Relaxed surfaces of ScNiB3 (Cmcm)

Miller indices refer to the conventional cell with roughly a = 3.4 Å, b = 17.9 Å, c = 3.1 Å. A slab's termination, or an adsorbate's site, needn't be the most stable one. Unless it was free, the lattice is the bulk crystal's, which may come from another functional.

A (010) slab (6 B, 2 Ni and 2 Sc atoms), relaxed in RPBE:
10
Lattice="3.1014 0 0 0 3.3772 0 0 0 22.4081" pbc="T T F"
Ni 2.326 0 7.591
B 0.775 1.689 8.006
B 2.326 1.689 8.871
Sc 0.775 0 9.823
B 2.326 1.689 10.756
B 0.775 1.689 11.652
Sc 2.326 0 12.585
B 0.775 1.689 13.537
B 2.326 1.689 14.402
Ni 0.775 0 14.817

A (010) slab with H added as an adsorbate (24 B, 1 H, 8 Ni and 8 Sc atoms), relaxed in RPBE with the first 20 atoms held:
41
Lattice="0 6.7544 0 -6.2029 -3.3772 0 0 0 22.4081" pbc="T T F"
Ni -3.877 0 6.341
Ni -0.775 0 6.341
Ni -3.877 3.377 6.341
Ni -0.775 3.377 6.341
B -5.428 -1.689 6.756
B -5.428 1.689 6.756
B -2.326 1.689 6.756
B -2.326 5.066 6.756
B -3.877 -1.689 7.621
B -3.877 1.689 7.621
B -0.775 1.689 7.621
B -0.775 5.066 7.621
Sc -5.428 0 8.573
Sc -2.326 0 8.573
Sc -5.428 3.377 8.573
Sc -2.326 3.377 8.573
B -3.877 -1.689 9.506
B -3.877 1.689 9.506
B -0.775 1.689 9.506
B -0.775 5.066 9.506
B -5.42 -1.688 10.418
B -5.422 1.688 10.398
B -2.331 1.688 10.398
B -2.333 5.066 10.417
Sc -3.877 -0.009 11.344
Sc -0.775 0 11.319
Sc -3.877 3.386 11.344
Sc -0.775 3.377 11.32
B -5.416 1.688 12.247
B -2.338 1.689 12.247
B -5.43 -1.689 12.304
B -2.324 5.065 12.304
B -3.877 1.689 13.105
B -3.877 -1.69 13.226
B -0.771 1.688 13.16
B -0.78 5.066 13.16
Ni -5.535 0.076 13.562
Ni -2.217 0.076 13.562
Ni -5.535 3.301 13.561
Ni -2.22 3.301 13.561
H -3.877 -1.691 14.47
